Relaxed structures: Pm-3m CoAl(110) on Pmc21 AlGaN2(100) [wurtzite (11-20)]

8 cells of CoAl(110) on 3 of AlGaN2(100), with [001] along [010]; the film is strained by −3.5% and −4.2% in the plane and +1.5% along its normal. The learned potential PET-MAD placed the film on the substrate, for up to three pairs of terminations. DFT then relaxed up to 6 Å on each side of the interface, with the rest of the substrate held and the rest of the film rigid, and the same atoms of each slab alone.

The interface (84 Al, 48 Co, 36 Ga and 72 N atoms), relaxed in r2SCAN+rVV10:
240
Lattice="0 5.4351 0 -15.2632 0 0 0 0 43.2" pbc="T T F"
N -12.029 1.844 6.873
N -6.941 1.844 6.873
N -1.853 1.844 6.873
N -14.574 3.591 6.873
N -9.486 3.591 6.873
N -4.398 3.591 6.873
Al -10.269 1.993 7.085
Al -5.181 1.993 7.085
Al -0.094 1.993 7.085
Al -12.814 3.441 7.088
Al -7.726 3.441 7.088
Al -2.639 3.441 7.088
N -14.666 0.937 8.441
Ga -12.71 0.9 8.39
N -9.578 0.937 8.441
Ga -7.622 0.9 8.39
N -4.49 0.937 8.441
Ga -2.534 0.9 8.39
Ga -15.253 4.534 8.391
N -12.123 4.497 8.443
Ga -10.166 4.534 8.391
N -7.035 4.497 8.443
Ga -5.078 4.534 8.391
N -1.947 4.497 8.443
Al -15.261 1.819 10.032
N -12.069 1.841 10.007
Al -10.173 1.819 10.032
N -6.981 1.841 10.007
Al -5.085 1.819 10.032
N -1.893 1.841 10.007
N -14.613 3.593 10.007
Al -12.718 3.615 10.033
N -9.526 3.593 10.007
Al -7.63 3.615 10.033
N -4.438 3.593 10.007
Al -2.542 3.615 10.033
N -14.675 0.94 11.585
Ga -12.716 0.913 11.582
N -9.587 0.94 11.585
Ga -7.629 0.913 11.582
N -4.5 0.94 11.585
Ga -2.541 0.913 11.582
Ga -15.26 4.521 11.581
N -12.131 4.494 11.585
Ga -10.172 4.521 11.581
N -7.043 4.494 11.585
Ga -5.084 4.521 11.581
N -1.956 4.494 11.585
Al -10.176 1.816 13.15
Al -5.088 1.816 13.15
Al 0 1.816 13.15
N -12.064 1.854 13.15
N -6.976 1.854 13.15
N -1.889 1.854 13.15
N -14.608 3.581 13.15
Al -12.72 3.619 13.15
N -9.52 3.581 13.15
Al -7.632 3.619 13.15
N -4.433 3.581 13.15
Al -2.544 3.619 13.15
N -14.683 0.944 14.721
Ga -12.722 0.915 14.721
N -9.595 0.944 14.721
Ga -7.634 0.915 14.721
N -4.507 0.944 14.721
Ga -2.546 0.915 14.721
N -12.139 4.491 14.721
Ga -10.178 4.52 14.721
N -7.051 4.491 14.721
Ga -5.09 4.52 14.721
N -1.963 4.491 14.721
Ga -0.002 4.52 14.721
Al -10.176 1.816 16.292
Al -5.088 1.816 16.292
Al 0 1.816 16.292
N -12.064 1.854 16.292
N -6.976 1.854 16.292
N -1.889 1.854 16.292
N -14.608 3.581 16.292
Al -12.72 3.619 16.292
N -9.52 3.581 16.292
Al -7.632 3.619 16.292
N -4.433 3.581 16.292
Al -2.544 3.619 16.292
N -14.683 0.944 17.862
Ga -12.722 0.915 17.862
N -9.595 0.944 17.862
Ga -7.634 0.915 17.862
N -4.507 0.944 17.862
Ga -2.546 0.915 17.862
N -12.139 4.491 17.862
Ga -10.178 4.52 17.862
N -7.051 4.491 17.862
Ga -5.09 4.52 17.862
N -1.963 4.491 17.862
Ga -0.002 4.52 17.862
Al -10.177 1.825 19.427
Al -5.087 1.808 19.441
N -1.893 1.844 19.432
Al -0.004 1.815 19.438
N -12.069 1.86 19.426
N -6.976 1.854 19.424
N -14.607 3.582 19.424
Al -12.718 3.627 19.442
N -9.525 3.592 19.432
Al -7.635 3.62 19.438
N -4.437 3.576 19.426
Al -2.546 3.611 19.427
N -14.686 0.937 21.016
Ga -12.73 0.927 20.984
Ga -7.645 0.917 20.979
N -4.504 0.922 21.015
Ga -2.546 0.899 21.006
N -9.594 0.951 20.983
N -12.136 4.514 21.015
Ga -10.178 4.538 21.006
N -7.054 4.499 21.016
Ga -5.098 4.509 20.984
N -1.962 4.486 20.983
Ga -0.013 4.519 20.979
N -12.051 1.896 22.535
N -6.952 1.883 22.51
N -4.419 3.541 22.535
N -14.584 3.554 22.51
Al -10.165 1.825 22.569
Al -5.079 1.784 22.605
Al -0.019 1.817 22.595
N -1.896 1.856 22.551
N -9.527 3.582 22.552
Al -7.651 3.62 22.594
Al -2.534 3.613 22.569
Al -12.71 3.652 22.606
N -9.534 0.904 24.024
Ga -12.776 0.954 24.003
Ga -7.586 0.969 24.047
Ga -15.219 4.468 24.047
Ga -5.144 4.483 24.002
N -1.903 4.536 24.023
N -4.59 0.9 24.208
N -14.696 0.963 24.185
Ga -2.442 0.967 24.189
N -12.223 4.536 24.21
Ga -10.074 4.473 24.189
N -7.063 4.474 24.184
Co -9.814 1.27 26.041
Co -2.183 4.179 26.042
Al -4.09 0.117 26.11
Co -13.615 1.37 26.14
Co -6.075 1.353 26.076
Al -11.705 2.696 26.076
Al -7.949 2.724 26.115
Al -0.318 2.727 26.121
Al -4.073 2.754 26.08
Co -13.706 4.095 26.076
Co -5.984 4.078 26.141
Al -11.72 5.333 26.113
Al -0.311 0.149 26.232
Al -7.943 5.303 26.24
Co -2.193 1.449 26.388
Co -9.824 3.999 26.39
Al -13.64 2.733 28.137
Al -6.009 2.717 28.137
Al -13.639 0.006 28.153
Al -6.007 0.009 28.154
Al -2.201 0.024 28.199
Co -11.74 1.348 28.172
Co -7.915 1.348 28.196
Co -4.12 1.39 28.205
Al -9.831 2.669 28.218
Al -2.199 2.781 28.217
Co -11.752 4.06 28.206
Co -4.109 4.103 28.172
Co -0.283 4.103 28.196
Al -9.833 5.426 28.2
Co -0.273 1.4 28.251
Co -7.905 4.05 28.252
Al -4.111 0.018 30.212
Al -0.281 0.018 30.223
Co -13.637 1.369 30.212
Co -9.829 1.352 30.22
Co -6.016 1.367 30.21
Co -2.197 1.377 30.233
Al -11.742 2.72 30.214
Al -7.913 2.716 30.231
Al -4.11 2.731 30.214
Al -0.282 2.735 30.23
Co -13.647 4.084 30.21
Co -9.829 4.073 30.233
Co -6.005 4.082 30.213
Co -2.197 4.098 30.22
Al -11.742 5.433 30.212
Al -7.913 5.433 30.223
Co -11.735 1.367 32.24
Co -7.919 1.367 32.24
Co -4.104 1.367 32.24
Co -0.288 1.367 32.24
Co -11.735 4.084 32.24
Co -7.919 4.084 32.24
Co -4.104 4.084 32.24
Co -0.288 4.084 32.24
Al -13.643 0.008 32.258
Al -9.828 0.008 32.258
Al -6.012 0.008 32.258
Al -2.196 0.008 32.258
Al -13.643 2.725 32.258
Al -9.828 2.725 32.258
Al -6.012 2.725 32.258
Al -2.196 2.725 32.258
Co -13.643 1.366 34.236
Co -9.828 1.366 34.236
Co -6.012 1.366 34.236
Co -2.196 1.366 34.236
Co -13.643 4.083 34.236
Co -9.828 4.083 34.236
Co -6.012 4.083 34.236
Co -2.196 4.083 34.236
Al -11.736 0.008 34.269
Al -7.92 0.008 34.269
Al -4.104 0.008 34.269
Al -0.288 0.008 34.269
Al -11.736 2.725 34.269
Al -7.92 2.725 34.269
Al -4.104 2.725 34.269
Al -0.288 2.725 34.269
Co -11.737 1.366 36.185
Co -7.921 1.366 36.185
Co -4.105 1.366 36.185
Co -0.29 1.366 36.185
Co -11.737 4.084 36.185
Co -7.921 4.084 36.185
Co -4.105 4.084 36.185
Co -0.29 4.084 36.185
Al -13.645 0.01 36.405
Al -9.829 0.01 36.405
Al -6.013 0.01 36.405
Al -2.197 0.01 36.405
Al -13.645 2.727 36.405
Al -9.829 2.727 36.405
Al -6.013 2.727 36.405
Al -2.197 2.727 36.405

The strained slab of Pm-3m CoAl(110) alone (48 Al and 48 Co atoms), relaxed in r2SCAN+rVV10:
96
Lattice="0 5.4351 0 -15.2632 0 0 0 0 24" pbc="T T F"
Al -11.734 0.011 6.745
Al -7.918 0.011 6.745
Al -4.102 0.011 6.745
Al -0.286 0.011 6.745
Al -11.734 2.728 6.745
Al -7.918 2.728 6.745
Al -4.102 2.728 6.745
Al -0.286 2.728 6.745
Co -13.642 1.37 7.02
Co -9.826 1.37 7.02
Co -6.01 1.37 7.02
Co -2.194 1.37 7.02
Co -13.642 4.087 7.02
Co -9.826 4.087 7.02
Co -6.01 4.087 7.02
Co -2.194 4.087 7.02
Al -13.642 0.011 8.944
Al -9.826 0.011 8.944
Al -6.01 0.011 8.944
Al -2.194 0.011 8.944
Al -13.642 2.728 8.944
Al -9.826 2.728 8.944
Al -6.01 2.728 8.944
Al -2.194 2.728 8.944
Co -11.734 1.369 8.959
Co -7.918 1.369 8.959
Co -4.102 1.369 8.959
Co -0.286 1.369 8.959
Co -11.734 4.087 8.959
Co -7.918 4.087 8.959
Co -4.102 4.087 8.959
Co -0.286 4.087 8.959
Al -11.734 0.011 10.964
Al -7.918 0.011 10.964
Al -4.102 0.011 10.964
Al -0.286 0.011 10.964
Co -13.642 1.369 10.985
Co -9.826 1.369 10.985
Co -6.01 1.369 10.985
Co -2.194 1.369 10.985
Al -11.734 2.728 10.964
Al -7.918 2.728 10.964
Al -4.102 2.728 10.964
Al -0.286 2.728 10.964
Co -13.642 4.087 10.985
Co -9.826 4.087 10.985
Co -6.01 4.087 10.985
Co -2.194 4.087 10.985
Al -13.642 0.011 13.014
Al -9.826 0.011 13.014
Al -6.01 0.011 13.014
Al -2.194 0.011 13.014
Co -11.734 1.37 12.996
Co -7.918 1.37 12.996
Co -4.102 1.37 12.996
Co -0.286 1.37 12.996
Al -13.642 2.728 13.014
Al -9.826 2.728 13.014
Al -6.01 2.728 13.014
Al -2.194 2.728 13.014
Co -11.734 4.087 12.996
Co -7.918 4.087 12.996
Co -4.102 4.087 12.996
Co -0.286 4.087 12.996
Al -11.734 0.011 15.025
Al -7.918 0.011 15.025
Al -4.102 0.011 15.025
Al -0.287 0.011 15.025
Co -13.642 1.369 14.992
Co -9.826 1.369 14.992
Co -6.01 1.369 14.992
Co -2.195 1.369 14.992
Al -11.734 2.728 15.025
Al -7.918 2.728 15.025
Al -4.102 2.728 15.025
Al -0.287 2.728 15.025
Co -13.642 4.086 14.992
Co -9.826 4.086 14.992
Co -6.01 4.086 14.992
Co -2.195 4.086 14.992
Co -11.736 1.369 16.942
Co -7.92 1.369 16.942
Co -4.104 1.369 16.942
Co -0.288 1.369 16.942
Co -11.736 4.087 16.942
Co -7.92 4.087 16.942
Co -4.104 4.087 16.942
Co -0.288 4.087 16.942
Al -13.643 0.013 17.161
Al -9.827 0.013 17.161
Al -6.011 0.013 17.161
Al -2.196 0.013 17.161
Al -13.643 2.73 17.161
Al -9.827 2.73 17.161
Al -6.011 2.73 17.161
Al -2.196 2.73 17.161

The interface (84 Al, 48 Co, 36 Ga and 72 N atoms), relaxed in r2SCAN+rVV10:
240
Lattice="0 5.4351 0 -15.2632 0 0 0 0 43.2" pbc="T T F"
N -14.648 0.947 6.879
N -9.56 0.947 6.879
N -4.472 0.947 6.879
N -12.105 4.485 6.879
N -7.017 4.485 6.879
N -1.93 4.485 6.879
Ga -12.839 0.736 7.059
Ga -7.752 0.736 7.059
Ga -2.664 0.736 7.059
Ga -10.296 4.695 7.058
Ga -5.208 4.695 7.058
Ga -0.12 4.695 7.058
Al -15.259 1.836 8.386
N -12.06 1.845 8.411
Al -10.171 1.836 8.386
N -6.972 1.845 8.411
Al -5.084 1.836 8.386
N -1.884 1.845 8.411
N -14.607 3.588 8.412
Al -12.718 3.597 8.385
N -9.519 3.588 8.412
Al -7.631 3.597 8.385
N -4.431 3.588 8.412
Al -2.543 3.597 8.385
Ga -12.723 0.906 10.012
Ga -7.635 0.906 10.012
Ga -2.547 0.906 10.012
N -14.685 0.953 9.989
N -9.597 0.953 9.989
N -4.509 0.953 9.989
N -12.142 4.481 9.988
Ga -10.18 4.528 10.012
N -7.054 4.481 9.988
Ga -5.092 4.528 10.012
N -1.966 4.481 9.988
Ga -0.004 4.528 10.012
N -12.069 1.85 11.562
Al -10.177 1.818 11.563
N -6.981 1.85 11.562
Al -5.09 1.818 11.563
N -1.894 1.85 11.562
Al -0.002 1.818 11.563
N -14.614 3.585 11.562
Al -12.722 3.617 11.563
N -9.526 3.585 11.562
Al -7.634 3.617 11.563
N -4.438 3.585 11.562
Al -2.546 3.617 11.563
N -14.683 0.944 13.131
Ga -12.722 0.915 13.131
N -9.595 0.944 13.131
Ga -7.634 0.915 13.131
N -4.507 0.944 13.131
Ga -2.546 0.915 13.131
N -12.139 4.491 13.131
Ga -10.178 4.52 13.131
N -7.051 4.491 13.131
Ga -5.09 4.52 13.131
N -1.963 4.491 13.131
Ga -0.002 4.52 13.131
Al -10.176 1.816 14.702
Al -5.088 1.816 14.702
Al 0 1.816 14.702
N -12.064 1.854 14.702
N -6.976 1.854 14.702
N -1.889 1.854 14.702
N -14.608 3.581 14.702
Al -12.72 3.619 14.702
N -9.52 3.581 14.702
Al -7.632 3.619 14.702
N -4.433 3.581 14.702
Al -2.544 3.619 14.702
N -14.683 0.944 16.272
Ga -12.722 0.915 16.272
N -9.595 0.944 16.272
Ga -7.634 0.915 16.272
N -4.507 0.944 16.272
Ga -2.546 0.915 16.272
N -12.139 4.491 16.272
Ga -10.178 4.52 16.272
N -7.051 4.491 16.272
Ga -5.09 4.52 16.272
N -1.963 4.491 16.272
Ga -0.002 4.52 16.272
Al -10.176 1.816 17.843
Al -5.088 1.816 17.843
Al 0 1.816 17.843
N -12.064 1.854 17.843
N -6.976 1.854 17.843
N -1.889 1.854 17.843
N -14.608 3.581 17.843
Al -12.72 3.619 17.843
N -9.52 3.581 17.843
Al -7.632 3.619 17.843
N -4.433 3.581 17.843
Al -2.544 3.619 17.843
N -14.678 0.939 19.405
Ga -12.718 0.91 19.41
N -9.582 0.933 19.398
Ga -7.626 0.916 19.419
N -4.501 0.944 19.411
Ga -2.544 0.92 19.423
Ga -15.258 4.519 19.419
N -12.132 4.491 19.41
Ga -10.175 4.515 19.423
N -7.046 4.496 19.405
Ga -5.086 4.525 19.41
N -1.951 4.502 19.398
Al -15.26 1.819 20.965
N -12.057 1.843 20.965
Al -10.172 1.805 20.955
Al -5.074 1.827 20.985
N -6.967 1.853 20.994
N -1.889 1.862 21.004
N -14.599 3.582 20.994
Al -12.706 3.609 20.985
N -9.52 3.573 21.004
Al -7.628 3.617 20.965
N -4.425 3.592 20.965
Al -2.54 3.63 20.955
N -14.658 0.931 22.518
N -9.547 0.897 22.486
N -4.498 0.938 22.541
N -12.129 4.497 22.541
N -7.026 4.505 22.518
N -1.916 4.538 22.487
Ga -12.703 0.906 22.556
Ga -7.604 0.91 22.581
Ga -2.552 0.928 22.602
Ga -15.236 4.525 22.581
Ga -10.183 4.507 22.602
Ga -5.071 4.53 22.556
Al -10.142 1.782 23.985
N -11.997 1.89 23.999
Al -0.021 1.865 23.985
N -4.365 3.546 23.999
Al -7.653 3.571 23.985
Al -2.511 3.654 23.985
Al -12.644 3.641 24.15
N -6.991 1.84 24.181
Al -5.012 1.795 24.15
N -1.863 1.883 24.178
N -14.622 3.595 24.18
N -9.495 3.552 24.179
Co -12.24 1.474 25.994
Co -4.609 3.965 25.994
Al -14.145 0.023 26.056
Al -10.387 0.028 26.14
Co -0.785 1.347 26.136
Co -8.514 1.381 26.083
Co -8.417 4.091 26.136
Co -0.883 4.058 26.083
Al -6.513 5.416 26.055
Al -2.755 5.411 26.139
Al -6.53 2.629 26.175
Al -2.746 2.558 26.232
Al -14.162 2.81 26.174
Al -10.378 2.882 26.23
Co -4.634 1.265 26.367
Co -12.266 4.174 26.367
Al -8.444 0.017 28.138
Al -0.812 5.422 28.138
Al -12.265 0.057 28.212
Co -6.553 1.336 28.218
Co -14.173 1.371 28.178
Co -10.352 1.388 28.201
Al -12.266 2.742 28.193
Al -8.443 2.723 28.16
Al -4.635 2.697 28.193
Al -0.812 2.716 28.16
Co -14.184 4.103 28.217
Co -6.541 4.068 28.178
Co -2.721 4.051 28.201
Al -4.633 5.382 28.212
Co -2.708 1.321 28.253
Co -10.339 4.117 28.253
Al -14.175 0.007 30.221
Al -10.348 0.014 30.233
Co -4.63 1.349 30.235
Co -12.263 1.376 30.219
Co -8.45 1.363 30.215
Co -0.807 1.356 30.216
Al -14.175 2.729 30.215
Al -10.347 2.732 30.227
Al -6.544 2.711 30.215
Al -2.716 2.707 30.227
Co -12.262 4.09 30.234
Co -8.439 4.083 30.216
Co -4.631 4.063 30.219
Co -0.818 4.076 30.215
Al -6.543 5.433 30.221
Al -2.716 5.426 30.233
Co -14.169 1.361 32.243
Co -10.353 1.361 32.243
Co -6.537 1.361 32.243
Co -2.721 1.361 32.243
Co -14.169 4.078 32.243
Co -10.353 4.078 32.243
Co -6.537 4.078 32.243
Co -2.721 4.078 32.243
Al -12.261 0.002 32.261
Al -8.445 0.002 32.261
Al -4.629 0.002 32.261
Al -0.814 0.002 32.261
Al -12.261 2.719 32.261
Al -8.445 2.719 32.261
Al -4.629 2.719 32.261
Al -0.814 2.719 32.261
Co -12.261 1.36 34.239
Co -8.445 1.36 34.239
Co -4.63 1.36 34.239
Co -0.814 1.36 34.239
Co -12.261 4.078 34.239
Co -8.445 4.078 34.239
Co -4.63 4.078 34.239
Co -0.814 4.078 34.239
Al -14.169 0.002 34.272
Al -10.353 0.002 34.272
Al -6.537 0.002 34.272
Al -2.722 0.002 34.272
Al -14.169 2.72 34.272
Al -10.353 2.72 34.272
Al -6.537 2.72 34.272
Al -2.722 2.72 34.272
Co -14.171 1.361 36.188
Co -10.355 1.361 36.188
Co -6.539 1.361 36.188
Co -2.723 1.361 36.188
Co -14.171 4.078 36.188
Co -10.355 4.078 36.188
Co -6.539 4.078 36.188
Co -2.723 4.078 36.188
Al -12.262 0.004 36.408
Al -8.447 0.004 36.408
Al -4.631 0.004 36.408
Al -0.815 0.004 36.408
Al -12.262 2.721 36.408
Al -8.447 2.721 36.408
Al -4.631 2.721 36.408
Al -0.815 2.721 36.408
